Relaxed structures from a DFT study of SiF4 adsorbed on β-Si3N4(0001) with 6.0 OH and 6.0 NH per nm²

They can include metastable forms and reference structures, such as a clean host or a free molecule. Learned potentials proposed many of the starting structures, and made any amorphous part.

A slab (F4H36N60O9Si46), relaxed in r2SCAN+rVV10 with the first 60 atoms held:
155
Lattice="13.1581 0 0 -6.5791 11.3953 0 0 0 25" pbc="T T F"
H 10.907 0.976 5
H 6.859 1.361 5
H 1.971 1.461 5
H 4.328 4.775 5
H 0.28 5.159 5
H 8.55 5.26 5
H -2.251 8.573 5
H 6.859 8.957 5
H 1.971 9.058 5
H 4.546 1.866 5.36
H -0.657 2.727 5.36
H 9.268 3.005 5.359
H -2.033 5.664 5.36
H 5.922 6.525 5.36
H 2.689 6.803 5.359
H 4.546 9.463 5.36
H -0.657 10.323 5.36
H -3.89 10.602 5.359
N 8.772 0 6.197
Si 10.487 0.212 6.197
Si 7.731 1.379 6.197
Si 1.52 2.207 6.197
N -0.203 2.392 6.197
N 4.609 2.426 6.197
N 8.752 2.779 6.197
N 2.193 3.798 6.197
Si 3.908 4.011 6.197
Si 1.152 5.177 6.197
Si 8.099 6.006 6.197
N -1.97 6.225 6.197
N 6.376 6.191 6.197
N 2.173 6.577 6.197
N -4.386 7.597 6.197
Si -2.672 7.809 6.197
Si 7.731 8.975 6.197
Si 1.52 9.804 6.197
N -0.203 9.989 6.197
N 4.609 10.023 6.197
N -4.406 10.375 6.197
N 4.386 0 7.649
N 10.985 1.02 7.649
N 1.97 1.372 7.649
N 6.782 1.406 7.649
Si 5.059 1.591 7.649
Si -1.152 2.42 7.649
Si 9.251 3.586 7.649
N -2.193 3.799 7.649
N 4.406 4.818 7.649
N 0.203 5.205 7.649
N 8.549 5.171 7.649
Si -1.52 5.389 7.649
Si 5.427 6.218 7.649
Si 2.672 7.384 7.649
N 4.386 7.597 7.649
N -2.173 8.617 7.649
N 1.97 8.969 7.649
N 6.782 9.003 7.649
Si 5.059 9.188 7.649
Si -1.152 10.017 7.649
Si -3.908 11.183 7.649
Si 10.493 0.2 9.101
Si 7.738 1.385 9.098
Si 1.502 2.211 9.099
N -0.224 2.398 9.102
N 4.614 2.408 9.1
N 8.76 2.792 9.101
N 2.193 3.799 9.119
Si 3.914 3.995 9.098
Si 1.161 5.189 9.097
Si 8.088 6.01 9.1
N -1.966 6.21 9.097
N 6.361 6.193 9.102
N 2.189 6.588 9.099
N -4.386 7.601 9.12
Si -2.665 7.798 9.097
Si 7.739 8.99 9.095
Si 1.505 9.806 9.098
N -0.221 9.99 9.1
N 4.611 10.005 9.099
N -4.395 10.391 9.1
N 2.195 11.393 9.116
N 6.795 1.391 10.54
N 4.417 4.792 10.549
N 0.22 5.228 10.548
N -2.164 8.595 10.548
N 1.942 8.969 10.549
N 6.793 9.027 10.544
N 10.995 0.994 10.553
N 1.942 1.38 10.55
Si 5.082 1.584 10.562
Si -1.171 2.406 10.569
Si 9.238 3.599 10.569
N 8.54 5.187 10.557
Si -1.501 5.384 10.557
Si 5.415 6.201 10.563
Si 2.665 7.401 10.563
Si 5.069 9.187 10.563
Si -1.163 10.006 10.564
Si -3.916 11.207 10.562
N 4.383 -0.001 10.663
N -2.196 3.802 10.659
N 4.387 7.595 10.665
N 8.708 2.734 11.933
Si 10.463 0.235 12.029
Si 7.728 1.355 12.013
Si 1.535 2.217 12.019
N -0.167 2.418 11.971
N 4.571 2.445 11.964
Si 3.891 4.016 12.015
Si 1.152 5.156 12.014
Si 8.119 6.021 12.007
N -2.011 6.248 11.961
N 6.416 6.218 11.973
N 2.18 6.529 11.969
Si -2.688 7.824 12.009
Si 7.73 8.968 11.998
Si 1.534 9.809 12.017
N -0.173 10.005 11.976
N 4.565 10.042 11.972
N -4.41 10.34 11.963
N 2.193 3.799 12.144
N -4.39 7.611 12.14
N 2.188 11.387 12.141
H 4.13 1.823 12.641
H -0.484 3.114 12.645
H -2.467 5.615 12.616
H 2.95 6.436 12.63
H 6.105 6.938 12.624
H 4.081 9.423 12.624
H -0.471 10.726 12.633
H -3.661 10.273 12.65
H 9.151 3.015 12.8
H 5.275 5.183 13.236
H -0.553 5.771 13.233
H 1.87 8.026 13.243
H 5.993 9.543 13.209
H 1.848 0.463 13.321
O 10.94 1.056 13.348
O 6.756 1.3 13.325
O 2.062 1.407 13.335
H 11.853 1.371 13.275
H 6.064 1.977 13.293
O 4.354 4.887 13.317
O 0.169 5.127 13.318
O 8.665 5.169 13.307
O -2.235 8.668 13.332
O 6.742 8.926 13.31
H -1.321 8.99 13.26
O 2.06 8.975 13.319
H 8.662 5.683 14.122
F -4.467 10.017 15.02
F 8.231 7.472 15.251
Si -5.135 8.895 15.88
F 6.512 9.182 16.119
F -4.415 8.88 17.265

A slab (F4H36N60O9Si46), relaxed in r2SCAN+rVV10 with the first 60 atoms held:
155
Lattice="13.1581 0 0 -6.5791 11.3953 0 0 0 25" pbc="T T F"
H 10.907 0.976 5
H 6.859 1.361 5
H 1.971 1.461 5
H 4.328 4.775 5
H 0.28 5.159 5
H 8.55 5.26 5
H -2.251 8.573 5
H 6.859 8.957 5
H 1.971 9.058 5
H 4.546 1.866 5.36
H -0.657 2.727 5.36
H 9.268 3.005 5.359
H -2.033 5.664 5.36
H 5.922 6.525 5.36
H 2.689 6.803 5.359
H 4.546 9.463 5.36
H -0.657 10.323 5.36
H -3.89 10.602 5.359
N 8.772 0 6.197
Si 10.487 0.212 6.197
Si 7.731 1.379 6.197
Si 1.52 2.207 6.197
N -0.203 2.392 6.197
N 4.609 2.426 6.197
N 8.752 2.779 6.197
N 2.193 3.798 6.197
Si 3.908 4.011 6.197
Si 1.152 5.177 6.197
Si 8.099 6.006 6.197
N -1.97 6.225 6.197
N 6.376 6.191 6.197
N 2.173 6.577 6.197
N -4.386 7.597 6.197
Si -2.672 7.809 6.197
Si 7.731 8.975 6.197
Si 1.52 9.804 6.197
N -0.203 9.989 6.197
N 4.609 10.023 6.197
N -4.406 10.375 6.197
N 4.386 0 7.649
N 10.985 1.02 7.649
N 1.97 1.372 7.649
N 6.782 1.406 7.649
Si 5.059 1.591 7.649
Si -1.152 2.42 7.649
Si 9.251 3.586 7.649
N -2.193 3.799 7.649
N 4.406 4.818 7.649
N 0.203 5.205 7.649
N 8.549 5.171 7.649
Si -1.52 5.389 7.649
Si 5.427 6.218 7.649
Si 2.672 7.384 7.649
N 4.386 7.597 7.649
N -2.173 8.617 7.649
N 1.97 8.969 7.649
N 6.782 9.003 7.649
Si 5.059 9.188 7.649
Si -1.152 10.017 7.649
Si -3.908 11.183 7.649
N 8.772 -0.001 9.12
Si 10.492 0.198 9.098
Si 7.74 1.39 9.098
Si 1.505 2.209 9.099
N -0.221 2.395 9.1
N 4.614 2.41 9.098
N 8.766 2.79 9.098
N 2.193 3.798 9.12
Si 3.913 3.997 9.098
Si 1.161 5.19 9.098
Si 8.083 6.008 9.098
N -1.966 6.207 9.099
N 6.357 6.197 9.1
N 2.186 6.591 9.101
N -4.386 7.598 9.119
Si -2.666 7.796 9.099
Si 7.739 8.988 9.099
Si 1.503 9.806 9.099
N -0.222 9.994 9.101
N 4.614 10.005 9.1
N -4.393 10.389 9.101
N 4.413 4.795 10.547
N 0.221 5.226 10.549
N 8.521 5.173 10.547
N 10.994 0.993 10.55
N 1.942 1.376 10.552
N 6.8 1.43 10.551
Si 5.08 1.588 10.56
Si -1.165 2.402 10.563
Si 9.245 3.605 10.56
Si -1.5 5.382 10.56
Si 5.413 6.205 10.564
Si 2.663 7.405 10.566
N -2.163 8.59 10.552
N 1.939 8.975 10.553
N 6.8 9.027 10.551
Si 5.079 9.186 10.566
Si -1.166 10.002 10.566
Si -3.913 11.201 10.565
N 4.386 0.002 10.659
N -2.192 3.796 10.656
N 4.385 7.599 10.664
Si 10.467 0.223 12.019
Si 7.733 1.365 12.018
Si 1.534 2.221 12.016
N -0.169 2.42 11.969
N 4.569 2.45 11.962
N 8.764 2.734 11.965
Si 3.889 4.025 12.016
Si 1.15 5.159 12.017
Si 8.115 6.014 12.014
N -2.015 6.233 11.964
N 6.412 6.217 11.968
N 2.175 6.533 11.97
Si -2.687 7.809 12.016
Si 7.734 8.955 12.017
Si 1.531 9.817 12.02
N -0.172 10.019 11.973
N 4.566 10.043 11.971
N -4.397 10.332 11.974
N 8.768 0.002 12.149
N 2.192 3.8 12.147
N 8.772 7.594 12.139
H 4.119 1.823 12.626
H 9.531 2.647 12.631
H -0.478 3.129 12.633
H -2.475 5.612 12.629
H 2.944 6.443 12.635
H 6.106 6.925 12.635
H 4.106 9.421 12.636
H -3.628 10.246 12.639
H -0.496 10.714 12.646
H 1.865 0.43 13.219
H 6.038 2.014 13.225
O 10.922 1.092 13.322
O 2.045 1.381 13.324
O 6.754 1.363 13.325
H 11.841 1.394 13.261
H 8.445 4.239 13.256
O 4.337 4.904 13.315
O 0.169 5.117 13.321
H 5.259 5.199 13.262
O 8.639 5.187 13.32
H -0.556 5.757 13.255
H 1.863 8.04 13.259
O -2.233 8.649 13.334
O 6.755 8.914 13.322
H -1.327 8.987 13.275
O 2.057 8.989 13.324
H 6.032 9.558 13.261
F -2.24 11.32 14.229
F 4.455 2.31 15.101
Si 4.248 0.82 15.516
F 2.862 0.618 16.193
F 5.374 0.392 16.502

A slab (F4H36N60O9Si46), relaxed in r2SCAN+rVV10 with the first 60 atoms held:
155
Lattice="13.1581 0 0 -6.5791 11.3953 0 0 0 25" pbc="T T F"
H 10.907 0.976 5
H 6.859 1.361 5
H 1.971 1.461 5
H 4.328 4.775 5
H 0.28 5.159 5
H 8.55 5.26 5
H -2.251 8.573 5
H 6.859 8.957 5
H 1.971 9.058 5
H 4.546 1.866 5.36
H -0.657 2.727 5.36
H 9.268 3.005 5.359
H -2.033 5.664 5.36
H 5.922 6.525 5.36
H 2.689 6.803 5.359
H 4.546 9.463 5.36
H -0.657 10.323 5.36
H -3.89 10.602 5.359
N 8.772 0 6.197
Si 10.487 0.212 6.197
Si 7.731 1.379 6.197
Si 1.52 2.207 6.197
N -0.203 2.392 6.197
N 4.609 2.426 6.197
N 8.752 2.779 6.197
N 2.193 3.798 6.197
Si 3.908 4.011 6.197
Si 1.152 5.177 6.197
Si 8.099 6.006 6.197
N -1.97 6.225 6.197
N 6.376 6.191 6.197
N 2.173 6.577 6.197
N -4.386 7.597 6.197
Si -2.672 7.809 6.197
Si 7.731 8.975 6.197
Si 1.52 9.804 6.197
N -0.203 9.989 6.197
N 4.609 10.023 6.197
N -4.406 10.375 6.197
N 4.386 0 7.649
N 10.985 1.02 7.649
N 1.97 1.372 7.649
N 6.782 1.406 7.649
Si 5.059 1.591 7.649
Si -1.152 2.42 7.649
Si 9.251 3.586 7.649
N -2.193 3.799 7.649
N 4.406 4.818 7.649
N 0.203 5.205 7.649
N 8.549 5.171 7.649
Si -1.52 5.389 7.649
Si 5.427 6.218 7.649
Si 2.672 7.384 7.649
N 4.386 7.597 7.649
N -2.173 8.617 7.649
N 1.97 8.969 7.649
N 6.782 9.003 7.649
Si 5.059 9.188 7.649
Si -1.152 10.017 7.649
Si -3.908 11.183 7.649
N 8.771 0 9.117
Si 10.491 0.199 9.098
Si 7.74 1.391 9.098
Si 1.505 2.209 9.098
N -0.221 2.396 9.099
N 4.613 2.409 9.1
N 8.765 2.791 9.1
N 2.193 3.799 9.12
Si 3.913 3.997 9.099
Si 1.161 5.19 9.098
Si 8.084 6.008 9.098
N -1.966 6.206 9.101
N 6.358 6.196 9.1
N 2.188 6.59 9.1
N -4.386 7.597 9.119
Si -2.665 7.795 9.098
Si 7.74 8.988 9.098
Si 1.505 9.806 9.098
N -0.221 9.993 9.1
N 4.614 10.006 9.101
N -4.392 10.388 9.1
N 10.991 0.996 10.549
N 1.948 1.377 10.548
N 6.799 1.428 10.548
N 4.416 4.794 10.55
N 0.22 5.229 10.55
N 8.523 5.175 10.549
N -2.162 8.59 10.55
N 1.944 8.973 10.548
N 6.801 9.025 10.55
Si 5.078 1.588 10.565
Si -1.164 2.403 10.562
Si 9.244 3.604 10.564
Si -1.502 5.385 10.565
Si 5.415 6.204 10.565
Si 2.667 7.404 10.563
Si 5.08 9.187 10.565
Si -1.163 10.001 10.565
Si -3.913 11.201 10.564
N 4.387 -0.001 10.665
N -2.193 3.797 10.664
N 4.388 7.599 10.665
Si 10.47 0.226 12.018
Si 7.73 1.358 12.015
Si 1.537 2.217 12.013
N -0.162 2.41 11.956
N 4.569 2.446 11.97
N 8.754 2.734 11.97
Si 3.891 4.022 12.018
Si 1.156 5.157 12.011
Si 8.117 6.016 12.016
N -2.007 6.242 11.974
N 6.414 6.217 11.969
N 2.181 6.532 11.968
Si -2.687 7.819 12.018
Si 7.733 8.956 12.016
Si 1.539 9.814 12.015
N -0.165 10.012 11.97
N 4.574 10.047 11.972
N -4.402 10.332 11.97
N 8.772 0 12.136
N 2.193 3.799 12.142
N -4.384 7.597 12.141
H 4.11 1.826 12.637
H 9.521 2.646 12.637
H -2.479 5.622 12.634
H 2.947 6.442 12.634
H 6.107 6.926 12.635
H 4.111 9.427 12.637
H -3.634 10.244 12.636
H -0.472 10.721 12.636
H -0.497 3.064 12.66
H -0.56 5.771 13.235
H 1.866 0.449 13.265
O 10.891 1.091 13.335
O 6.752 1.313 13.32
O 2.064 1.397 13.324
H 6.031 1.958 13.262
H 8.448 4.241 13.258
O 4.345 4.893 13.321
O 0.175 5.14 13.321
H 5.265 5.197 13.257
O 8.645 5.189 13.32
H 1.872 8.041 13.26
O -2.236 8.689 13.322
O 6.754 8.912 13.321
H -1.316 8.992 13.263
O 2.068 8.989 13.319
H 6.029 9.554 13.257
H 11.818 1.362 13.369
F -0.289 2.845 14.939
F 1.917 4.127 15.35
Si 0.492 3.816 15.894
F -0.334 5.119 16.124
F 0.642 3.086 17.267
